Crystal record: AgGa3AsPSe2 (Pm)

AgGa3AsPSe2 was modelled from AgGa3As2Se2 (P-4m2; itself a constructed crystal) by making a 2 + 2 superlattice of As and P (100) planes (on the ordered crystal's own axes).

VASP relaxed the cell in HSE06, with PBE PAW potentials (P, Ga_d, As, Se, Ag), a 450 eV cutoff, Gaussian smearing of 0.02 eV, 25% exact exchange screened at 0.2 1/Å, and energies, forces and stresses corrected to twice the k-points along each axis by r2SCAN's change. A copy was also relaxed with r2SCAN (VASP).

Computing times, on virtual CPUs of a shared Intel Xeon server
Method | k-points | One run
HSE06 (VASP) | 3×2×1 | 4 min on 8 CPUs
r2SCAN (VASP) | 6×3×2 | 6.3 min on 2 CPUs
ωB97X (VASP) | 4×2×1 | 2.7 min on 16 CPUs
One run is the wall time to compute the 16-atom cell from scratch, at fixed geometry with those k-points, plus any analysis of its bands, orbitals and charges, which differs between methods. Semilocal runs correct the energies, forces and stresses of HSE06 (VASP) for a coarse k-mesh, and a single run's time leaves them out.

The formation energy's elemental references include orthorhombic P. The HSE06 k-mesh is coarse, which can put its gap about 0.1 eV off.

The crystal is monoclinic, Pm (No. 6), with a = 7.903 Å, b = 3.951 Å, c = 11.941 Å, β = 90.0°. Its sites are Ga 1a (0.994, 0, 0.5031), 1a (0.506, 0, 0.4969), 1b (0.756, 1/2, 0.7332), 1b (0.244, 1/2, 0.7296), 1b (0.751, 1/2, 0.2716), 1b (0.249, 1/2, 0.2656); P 1b (0.997, 1/2, 0.6160), 1a (0.752, 0, 0.3838); As 1b (0.502, 1/2, 0.6162), 1a (0.248, 0, 0.3841); Se 1b (0.997, 1/2, 0.1480), 1b (0.503, 1/2, 0.1494), 1a (0.752, 0, 0.8527), 1a (0.248, 0, 0.8498); Ag 1a (0.002, 0, 0.0005), 1a (0.499, 0, 0.9996).

At 0 K, the machine-learned potential PET-MAD-S 1.6 finds no imaginary vibration in a supercell of 32 atoms.

Method | Band gap (eV) | Formation energy (eV/atom) | Volume per atom (Å³)
HSE06 | 1.28 | −0.520 | 23.30
r2SCAN | 0.70 | −0.493 | 23.14

In HSE06 the gap is direct in this ordered cell. ωB97X typically makes a semiconductor's gap 4.2 eV too wide. The hybrid ωB97X in the program VASP disagrees on the band gap, giving 5.64 eV. PBEsol in the program VASP disagrees on the band gap, giving 0.19 eV.